Relaxed structures from a DFT study of As on Si's site next to Se on Si's site in Si (Fd-3m)

They can include metastable forms and reference structures, such as a clean host or a free molecule. Learned potentials proposed many of the starting structures, and made any amorphous part.

A periodic cell (AsSeSi214, net moment 1 μB), relaxed in HSE06:
216
Lattice="16.3327 0 0 0 0 16.3327 0 -16.3327 0" pbc="T T T"
Si 6.128 -15.651 0.68
Si 11.578 -15.685 0.693
Si 3.451 -12.882 0.678
Si 8.855 -12.936 0.68
Si 14.292 -12.921 0.68
Si 0.682 -10.205 0.68
Si 6.14 -10.193 0.682
Si 11.567 -10.21 0.682
Si 3.396 -7.478 0.68
Si 8.839 -7.494 0.686
Si 14.286 -7.49 0.685
Si 0.648 -4.755 0.693
Si 6.123 -4.765 0.682
Si 11.531 -4.801 0.706
Si 3.412 -2.041 0.68
Si 8.842 -2.046 0.685
As 14.291 -2.042 0.681
Si 0.829 -15.504 0.763
Si 4.765 -14.289 2.036
Si 10.216 -14.304 2.042
Si 15.627 -14.295 2.046
Si 2.044 -11.568 2.036
Si 7.488 -11.575 2.039
Si 12.928 -11.569 2.044
Si 10.202 -8.856 2.044
Si 4.758 -8.844 2.039
Si 15.651 -8.849 2.043
Si 2.029 -6.117 2.042
Si 7.477 -6.131 2.044
Si 4.764 -3.405 2.044
Si 2.038 -0.706 2.046
Si 7.483 -0.682 2.043
Si 12.917 -6.145 2.054
Si 10.187 -3.415 2.054
Si 15.593 -3.445 2.084
Si 12.888 -0.74 2.084
Si 3.397 -15.653 3.394
Si 8.846 -15.656 3.405
Si 14.278 -15.685 3.394
Si 0.68 -12.936 3.394
Si 6.126 -12.934 3.401
Si 11.57 -12.936 3.402
Si 3.399 -10.207 3.401
Si 8.843 -10.216 3.405
Si 14.29 -10.21 3.404
Si 0.676 -7.487 3.405
Si 6.117 -7.489 3.405
Si 11.559 -7.502 3.413
Si 3.397 -4.763 3.402
Si 8.831 -4.774 3.413
Si 14.266 -4.802 3.44
Si 0.648 -2.055 3.394
Si 11.531 -2.067 3.44
Si 6.123 -2.043 3.404
Si 2.039 -14.294 4.757
Si 7.486 -14.292 4.763
Si 12.929 -14.304 4.756
Si 4.764 -11.569 4.758
Si 10.207 -11.575 4.764
Si 15.654 -11.571 4.761
Si 7.483 -8.85 4.764
Si 12.928 -8.856 4.77
Si 2.041 -8.846 4.763
Si 4.758 -6.125 4.764
Si 10.202 -6.131 4.769
Si 15.649 -6.142 4.781
Si 2.029 -3.404 4.756
Si 7.477 -3.405 4.77
Si 12.917 -3.415 4.784
Si 4.762 -0.679 4.761
Si 10.191 -0.684 4.781
Si 15.648 -0.684 4.768
Si 0.68 -15.653 6.123
Si 6.125 -15.653 6.122
Si 11.567 -15.656 6.126
Si 3.403 -12.93 6.116
Si 8.846 -12.933 6.125
Si 14.292 -12.937 6.117
Si 0.68 -10.207 6.122
Si 6.123 -10.21 6.125
Si 11.566 -10.216 6.128
Si 3.4 -7.487 6.125
Si 8.842 -7.49 6.129
Si 14.286 -7.494 6.133
Si 0.676 -4.766 6.126
Si 6.117 -4.767 6.128
Si 11.559 -4.774 6.14
Si 3.396 -2.041 6.117
Si 8.839 -2.047 6.133
Si 14.286 -2.046 6.129
Si 4.766 -14.287 7.478
Si 10.209 -14.292 7.485
Si 15.653 -14.291 7.482
Si 2.046 -11.567 7.478
Si 7.486 -11.569 7.485
Si 12.933 -11.575 7.483
Si 4.763 -8.846 7.485
Si 10.207 -8.85 7.489
Si 15.654 -8.843 7.481
Si 2.041 -6.124 7.485
Si 7.483 -6.125 7.489
Si 12.928 -6.131 7.495
Si 4.758 -3.4 7.483
Si 10.202 -3.405 7.495
Si 15.651 -3.404 7.488
Si 2.042 -0.68 7.482
Si 7.49 -0.678 7.481
Si 12.929 -0.682 7.488
Si 8.849 -15.653 8.846
Si 14.291 -15.651 8.844
Si 3.408 -15.649 8.836
Si 0.684 -12.925 8.836
Si 6.126 -12.93 8.845
Si 11.57 -12.934 8.846
Si 3.403 -10.207 8.845
Si 8.847 -10.21 8.849
Si 14.289 -10.193 8.831
Si 0.68 -7.483 8.846
Si 6.123 -7.486 8.849
Si 3.399 -4.763 8.846
Si 14.29 -4.765 8.849
Si 0.682 -2.042 8.844
Si 6.14 -2.044 8.831
Si 11.567 -2.043 8.849
Si 11.566 -7.489 8.854
Si 8.843 -4.767 8.854
Si 2.046 -14.287 10.198
Si 7.493 -14.287 10.206
Si 12.936 -14.289 10.207
Si 4.765 -11.568 10.206
Si 10.214 -11.569 10.207
Si 15.661 -11.537 10.176
Si 2.046 -8.839 10.206
Si 7.486 -8.846 10.208
Si 12.933 -8.844 10.213
Si 4.764 -6.119 10.207
Si 10.207 -6.125 10.214
Si 15.654 -6.122 10.209
Si 2.044 -3.397 10.207
Si 7.488 -3.4 10.213
Si 12.928 -3.405 10.207
Si 4.796 -0.671 10.176
Si 10.211 -0.679 10.209
Si 15.656 -0.676 10.202
Si 14.294 -12.882 11.52
Si 3.451 -2.039 11.52
Si 11.578 -15.653 11.574
Si 0.687 -15.646 11.559
Si 6.135 -15.649 11.564
Si 3.404 -12.929 11.568
Si 8.856 -12.93 11.568
Si 0.684 -10.198 11.564
Si 6.126 -10.207 11.568
Si 11.57 -10.207 11.573
Si 3.403 -7.477 11.568
Si 8.846 -7.487 11.572
Si 14.292 -7.478 11.575
Si 0.68 -4.755 11.574
Si 6.126 -4.763 11.573
Si 11.57 -4.763 11.575
Si 8.855 -2.041 11.575
Si 14.292 -2.041 11.56
Si 4.774 -14.287 12.925
Si 10.215 -14.294 12.933
Si 15.662 -14.22 12.859
Si 2.046 -11.559 12.925
Si 7.493 -11.567 12.926
Si 12.936 -11.568 12.928
Si 4.766 -8.839 12.926
Si 10.209 -8.846 12.931
Si 15.653 -8.844 12.929
Si 2.039 -6.118 12.933
Si 7.486 -6.124 12.931
Si 12.929 -6.117 12.942
Si 4.765 -3.397 12.928
Si 10.216 -3.404 12.942
Si 15.627 -3.408 12.933
Si 2.112 -0.671 12.859
Si 7.489 -0.68 12.929
Si 12.925 -0.706 12.933
Si 14.209 -15.504 14.142
Si 0.829 -2.124 14.142
Si 8.849 -15.653 14.291
Si 3.413 -15.646 14.285
Si 0.687 -12.92 14.285
Si 6.135 -12.925 14.287
Si 11.578 -12.936 14.292
Si 3.408 -10.198 14.287
Si 8.849 -10.207 14.292
Si 14.291 -10.205 14.29
Si 0.68 -7.484 14.291
Si 6.125 -7.483 14.292
Si 11.567 -7.487 14.295
Si 3.397 -4.755 14.292
Si 8.846 -4.766 14.295
Si 14.278 -4.755 14.323
Si 11.578 -2.055 14.323
Si 6.128 -2.042 14.29
Se 16.119 -0.214 15.185
Si 2.113 -14.22 15.642
Si 15.656 -11.563 15.648
Si 4.796 -11.537 15.643
Si 7.49 -8.843 15.65
Si 4.769 -0.676 15.648
Si 7.489 -14.291 15.651
Si 12.925 -14.295 15.677
Si 10.211 -11.571 15.651
Si 2.042 -8.844 15.651
Si 12.929 -8.849 15.653
Si 4.762 -6.122 15.651
Si 10.191 -6.142 15.655
Si 15.648 -6.129 15.656
Si 2.038 -3.407 15.678
Si 7.483 -3.404 15.653
Si 12.888 -3.445 15.712
Si 10.203 -0.684 15.656

A periodic cell (AsSeSi214, charge +1), relaxed in HSE06:
216
Lattice="16.3327 0 0 0 0 16.3327 0 -16.3327 0" pbc="T T T"
Si 6.117 -15.651 0.68
Si 0.676 -15.646 0.685
Si 11.559 -15.646 0.693
Si 3.399 -12.928 0.682
Si 8.841 -12.926 0.686
Si 14.285 -12.92 0.693
Si 0.679 -10.209 0.679
Si 6.122 -10.206 0.682
Si 11.565 -10.202 0.686
Si 3.405 -7.486 0.675
Si 8.845 -7.483 0.682
Si 14.29 -7.478 0.68
Si 0.679 -4.762 0.679
Si 6.125 -4.766 0.675
Si 11.567 -4.76 0.682
Si 3.402 -2.039 0.679
Si 8.848 -2.04 0.679
Si 14.285 -2.037 0.685
Si 4.759 -14.287 2.042
Si 15.648 -14.287 2.046
Si 2.039 -11.571 2.046
Si 7.482 -11.566 2.045
Si 15.647 -8.859 2.03
Si 4.762 -8.846 2.042
Si 10.205 -8.843 2.046
Si 2.043 -6.128 2.032
Si 7.485 -6.123 2.042
Si 12.926 -6.12 2.042
Si 4.767 -3.404 2.032
Si 10.211 -3.399 2.046
Si 15.648 -3.402 2.038
Si 2.041 -0.676 2.038
Si 7.498 -0.675 2.03
Si 12.926 -0.676 2.046
Si 10.201 -14.284 2.052
Si 12.924 -11.562 2.052
Si 3.404 -15.654 3.401
Si 8.847 -15.651 3.41
Si 14.283 -15.644 3.406
Si 0.677 -12.934 3.411
Si 6.124 -12.932 3.403
Si 11.564 -12.925 3.411
Si 3.405 -10.213 3.402
Si 8.845 -10.206 3.405
Si 14.29 -10.208 3.41
Si 0.69 -7.516 3.372
Si 6.125 -7.486 3.402
Si 11.572 -7.485 3.403
Si 3.408 -4.769 3.391
Si 8.853 -4.766 3.402
Si 14.293 -4.765 3.401
Si 6.155 -2.051 3.372
Si 0.684 -2.044 3.392
Si 11.573 -2.038 3.412
Si 15.648 -6.175 4.713
Si 2.046 -3.406 4.745
Si 4.815 -0.676 4.713
Si 15.654 -0.682 4.749
Si 2.044 -14.298 4.775
Si 7.486 -14.287 4.768
Si 12.926 -14.287 4.773
Si 4.764 -11.574 4.764
Si 10.204 -11.565 4.77
Si 15.649 -11.575 4.774
Si 2.043 -8.856 4.76
Si 7.485 -8.846 4.765
Si 12.926 -8.847 4.768
Si 4.765 -6.126 4.763
Si 10.213 -6.125 4.764
Si 7.495 -3.404 4.76
Si 12.937 -3.405 4.775
Si 10.214 -0.677 4.774
Si 0.694 -4.838 6.05
Si 3.478 -2.054 6.05
Si 6.127 -15.654 6.123
Si 0.641 -15.645 6.134
Si 11.572 -15.645 6.14
Si 3.397 -12.928 6.13
Si 8.845 -12.928 6.128
Si 14.284 -12.933 6.14
Si 0.679 -10.209 6.126
Si 6.125 -10.213 6.123
Si 11.567 -10.206 6.128
Si 3.408 -7.497 6.119
Si 8.853 -7.486 6.123
Si 14.293 -7.488 6.123
Si 6.137 -4.769 6.119
Si 11.567 -4.758 6.13
Si 8.848 -2.039 6.126
Si 14.284 -2.001 6.134
Si 15.587 -3.536 7.352
Si 2.175 -0.615 7.352
Si 4.753 -14.298 7.484
Si 10.204 -14.284 7.494
Si 15.632 -14.292 7.526
Si 2.038 -11.567 7.49
Si 7.482 -11.571 7.489
Si 12.923 -11.564 7.494
Si 4.767 -8.856 7.485
Si 10.211 -8.843 7.489
Si 15.648 -8.85 7.486
Si 2.046 -6.143 7.482
Si 7.495 -6.128 7.485
Si 12.937 -6.114 7.484
Si 4.782 -3.406 7.482
Si 10.206 -3.398 7.49
Si 7.489 -0.676 7.486
Si 12.931 -0.66 7.526
Se 1.191 -2.552 8.337
Si 3.402 -10.209 8.849
Si 8.848 -10.209 8.848
Si 0.684 -7.496 8.844
Si 6.155 -7.516 8.838
Si 3.477 -4.838 8.834
Si 8.848 -4.762 8.849
Si 6.135 -2.044 8.844
Si 3.394 -15.645 8.887
Si 8.842 -15.646 8.852
Si 14.246 -15.607 8.915
Si 0.673 -12.919 8.855
Si 6.116 -12.934 8.85
Si 11.549 -12.91 8.854
Si 14.285 -10.203 8.852
Si 11.573 -7.477 8.85
Si 14.284 -4.755 8.887
Si 11.558 -2.033 8.855
Si 2.001 -14.292 10.228
Si 7.481 -14.287 10.212
Si 12.888 -14.249 10.24
Si 4.753 -11.575 10.211
Si 10.197 -11.558 10.217
Si 15.643 -11.56 10.217
Si 7.498 -8.859 10.213
Si 2.041 -8.85 10.212
Si 12.926 -8.842 10.212
Si 4.815 -6.175 10.212
Si 10.214 -6.114 10.211
Si 15.654 -6.14 10.206
Si 7.489 -3.402 10.212
Si 12.931 -3.362 10.228
Si 4.779 -0.682 10.206
Si 10.199 -0.671 10.217
As 15.659 -0.687 10.202
Si 2.175 -3.536 10.273
Si 0.613 -15.607 11.614
Si 6.122 -15.644 11.577
Si 11.543 -15.634 11.586
Si 3.387 -12.933 11.576
Si 8.834 -12.92 11.575
Si 14.274 -12.904 11.586
Si 0.676 -10.203 11.575
Si 6.117 -10.208 11.57
Si 11.559 -10.195 11.575
Si 3.404 -7.488 11.567
Si 8.847 -7.478 11.57
Si 14.283 -7.483 11.577
Si 0.641 -4.755 11.576
Si 6.127 -4.765 11.567
Si 11.572 -4.748 11.576
Si 3.394 -2.001 11.576
Si 8.842 -2.037 11.575
Si 14.246 -1.973 11.614
Si 4.754 -14.287 12.934
Si 10.188 -14.276 12.945
Si 2.033 -11.564 12.937
Si 7.475 -11.562 12.937
Si 12.915 -11.549 12.945
Si 4.759 -8.847 12.934
Si 10.201 -8.836 12.937
Si 15.648 -8.842 12.934
Si 2.044 -6.114 12.923
Si 7.486 -6.12 12.934
Si 12.926 -6.115 12.934
Si 4.753 -3.405 12.923
Si 10.204 -3.394 12.937
Si 15.632 -3.362 12.929
Si 2.001 -0.66 12.929
Si 7.481 -0.676 12.934
Si 15.62 -14.249 12.972
Si 12.888 -0.648 12.972
Si 3.387 -15.645 14.288
Si 8.834 -15.646 14.301
Si 14.274 -15.634 14.317
Si 0.673 -12.91 14.311
Si 6.116 -12.925 14.296
Si 11.559 -12.92 14.301
Si 3.399 -10.206 14.293
Si 8.841 -10.202 14.295
Si 14.285 -10.195 14.301
Si 0.677 -7.477 14.287
Si 6.124 -7.485 14.288
Si 11.564 -7.477 14.296
Si 3.397 -4.758 14.293
Si 8.845 -4.76 14.293
Si 14.284 -4.748 14.288
Si 0.673 -2.033 14.302
Si 6.116 -2.038 14.287
Si 11.549 -2.034 14.311
Si 2.039 -8.843 15.65
Si 4.764 -6.125 15.647
Si 15.649 -6.114 15.646
Si 7.482 -3.399 15.65
Si 4.753 -0.677 15.646
Si 2.033 -14.284 15.656
Si 7.475 -14.284 15.659
Si 12.915 -14.276 15.672
Si 4.758 -11.565 15.656
Si 10.2 -11.561 15.66
Si 15.643 -11.558 15.663
Si 7.482 -8.843 15.655
Si 12.924 -8.836 15.659
Si 10.204 -6.119 15.656
Si 2.037 -3.398 15.654
Si 12.923 -3.394 15.656
Si 10.197 -0.671 15.663
Si 15.643 -0.671 15.661

A periodic cell (AsSeSi214, net moment 1 μB), relaxed in HSE06:
216
Lattice="16.3327 0 0 0 0 16.3327 0 -16.3327 0" pbc="T T T"
Si 0.68 -15.652 0.681
Si 6.121 -15.656 0.676
Si 11.564 -15.651 0.688
Si 3.403 -12.932 0.678
Si 8.845 -12.931 0.682
Si 14.29 -12.925 0.688
Si 0.684 -10.213 0.675
Si 6.126 -10.209 0.678
Si 11.57 -10.206 0.682
Si 3.408 -7.489 0.671
Si 8.849 -7.486 0.678
Si 14.295 -7.481 0.676
Si 0.683 -4.765 0.676
Si 6.128 -4.769 0.671
Si 11.571 -4.764 0.678
Si 3.404 -2.044 0.676
Si 8.852 -2.045 0.675
Si 14.291 -2.041 0.681
Si 4.761 -14.293 2.039
Si 10.206 -14.289 2.047
Si 15.652 -14.29 2.042
Si 2.042 -11.572 2.039
Si 7.485 -11.57 2.042
Si 12.929 -11.566 2.047
Si 15.652 -8.863 2.025
Si 4.765 -8.849 2.039
Si 10.209 -8.846 2.042
Si 2.046 -6.131 2.03
Si 7.488 -6.126 2.039
Si 12.933 -6.122 2.039
Si 4.77 -3.407 2.03
Si 10.212 -3.403 2.039
Si 15.654 -3.405 2.037
Si 2.044 -0.682 2.037
Si 7.503 -0.68 2.025
Si 12.93 -0.68 2.042
Si 3.406 -15.659 3.4
Si 8.851 -15.656 3.406
Si 14.29 -15.651 3.4
Si 0.683 -12.934 3.403
Si 6.126 -12.937 3.401
Si 11.57 -12.93 3.407
Si 3.408 -10.216 3.399
Si 8.849 -10.209 3.401
Si 14.295 -10.212 3.406
Si 0.691 -7.519 3.369
Si 6.128 -7.488 3.399
Si 11.576 -7.487 3.401
Si 3.409 -4.769 3.391
Si 8.856 -4.769 3.399
Si 14.298 -4.767 3.4
Si 6.158 -2.052 3.369
Si 0.686 -2.047 3.395
Si 11.573 -2.044 3.403
Si 15.656 -6.174 4.714
Si 4.813 -0.684 4.714
Si 2.042 -14.301 4.768
Si 7.488 -14.293 4.766
Si 12.932 -14.293 4.768
Si 4.765 -11.579 4.762
Si 10.208 -11.569 4.765
Si 15.654 -11.578 4.768
Si 2.046 -8.858 4.757
Si 7.488 -8.849 4.762
Si 12.933 -8.849 4.766
Si 4.766 -6.127 4.761
Si 10.218 -6.126 4.762
Si 2.049 -3.41 4.752
Si 7.497 -3.407 4.757
Si 12.94 -3.403 4.768
Si 10.217 -0.682 4.768
Si 15.654 -0.682 4.753
Si 6.127 -15.659 6.121
Si 11.578 -15.652 6.135
Si 0.656 -15.648 6.126
Si 3.401 -12.938 6.126
Si 8.849 -12.932 6.124
Si 14.291 -12.939 6.135
Si 0.683 -10.212 6.123
Si 6.128 -10.216 6.119
Si 11.571 -10.209 6.124
Si 3.409 -7.497 6.118
Si 8.856 -7.489 6.119
Si 14.298 -7.488 6.121
Si 0.691 -4.835 6.052
Si 6.136 -4.769 6.118
Si 11.577 -4.762 6.126
Si 3.475 -2.052 6.052
Si 8.852 -2.044 6.123
Si 14.288 -2.017 6.126
Si 15.571 -3.552 7.336
Si 2.192 -0.599 7.335
Si 4.759 -14.301 7.485
Si 10.208 -14.29 7.488
Si 15.64 -14.301 7.517
Si 2.042 -11.572 7.485
Si 7.488 -11.572 7.485
Si 12.929 -11.569 7.488
Si 4.77 -8.858 7.481
Si 15.654 -8.851 7.483
Si 10.212 -8.849 7.485
Si 2.049 -6.136 7.478
Si 7.497 -6.131 7.481
Si 12.94 -6.12 7.485
Si 4.775 -3.41 7.478
Si 10.211 -3.403 7.485
Si 7.49 -0.682 7.483
Si 12.94 -0.668 7.517
Se 1.149 -2.51 8.378
Si 8.846 -15.652 8.847
Si 0.678 -12.926 8.849
Si 6.125 -12.934 8.844
Si 11.553 -12.914 8.848
Si 3.404 -10.212 8.844
Si 8.852 -10.213 8.843
Si 14.291 -10.207 8.847
Si 0.686 -7.492 8.841
Si 6.158 -7.519 8.836
Si 11.573 -7.485 8.844
Si 3.475 -4.835 8.836
Si 8.852 -4.765 8.844
Si 6.132 -2.047 8.841
Si 11.566 -2.039 8.849
Si 3.401 -15.648 8.871
Si 14.25 -15.611 8.905
Si 14.288 -4.761 8.871
Si 2.01 -14.301 10.219
Si 7.485 -14.29 10.207
Si 12.894 -14.254 10.231
Si 4.759 -11.578 10.206
Si 10.201 -11.562 10.211
Si 15.649 -11.565 10.211
Si 2.044 -8.851 10.206
Si 7.502 -8.863 10.208
Si 12.93 -8.846 10.207
Si 4.814 -6.174 10.204
Si 10.217 -6.119 10.206
Si 15.654 -6.135 10.206
Si 7.49 -3.405 10.206
Si 12.94 -3.371 10.219
Si 4.774 -0.682 10.205
Si 10.205 -0.677 10.211
As 15.653 -0.681 10.206
Si 2.191 -3.552 10.289
Si 6.127 -15.651 11.57
Si 0.622 -15.611 11.61
Si 11.55 -15.641 11.58
Si 3.392 -12.939 11.568
Si 8.839 -12.925 11.57
Si 14.28 -12.911 11.58
Si 0.68 -10.206 11.569
Si 6.121 -10.212 11.565
Si 11.564 -10.2 11.57
Si 3.406 -7.488 11.562
Si 8.851 -7.481 11.565
Si 14.29 -7.487 11.57
Si 0.656 -4.761 11.572
Si 6.127 -4.767 11.562
Si 11.578 -4.752 11.568
Si 3.401 -2.017 11.572
Si 8.846 -2.041 11.569
Si 14.25 -1.983 11.61
Si 4.759 -14.293 12.927
Si 10.193 -14.282 12.939
Si 2.039 -11.569 12.93
Si 7.48 -11.566 12.931
Si 12.921 -11.554 12.939
Si 4.761 -8.849 12.927
Si 10.206 -8.84 12.931
Si 15.652 -8.846 12.93
Si 2.042 -6.12 12.92
Si 7.488 -6.122 12.927
Si 12.932 -6.12 12.927
Si 4.759 -3.403 12.92
Si 10.208 -3.399 12.93
Si 15.64 -3.371 12.919
Si 2.01 -0.669 12.919
Si 7.485 -0.68 12.93
Si 15.628 -14.254 12.966
Si 12.894 -0.656 12.966
Si 3.392 -15.652 14.282
Si 8.839 -15.651 14.296
Si 14.28 -15.641 14.31
Si 0.679 -12.914 14.307
Si 6.12 -12.93 14.29
Si 11.564 -12.925 14.295
Si 3.403 -10.21 14.289
Si 8.845 -10.206 14.29
Si 14.29 -10.2 14.296
Si 0.683 -7.485 14.287
Si 6.126 -7.487 14.284
Si 11.57 -7.481 14.29
Si 3.401 -4.762 14.283
Si 8.849 -4.764 14.288
Si 14.291 -4.752 14.282
Si 0.678 -2.039 14.294
Si 6.124 -2.044 14.287
Si 11.553 -2.039 14.307
Si 2.042 -8.848 15.648
Si 4.765 -6.126 15.642
Si 15.654 -6.119 15.643
Si 2.042 -3.403 15.649
Si 7.488 -3.403 15.648
Si 4.759 -0.682 15.643
Si 2.039 -14.29 15.652
Si 7.48 -14.289 15.654
Si 12.921 -14.282 15.666
Si 4.762 -11.569 15.651
Si 10.205 -11.565 15.655
Si 15.648 -11.562 15.659
Si 7.485 -8.846 15.65
Si 12.929 -8.84 15.654
Si 10.208 -6.123 15.651
Si 12.929 -3.399 15.652
Si 10.201 -0.676 15.659
Si 15.649 -0.677 15.655
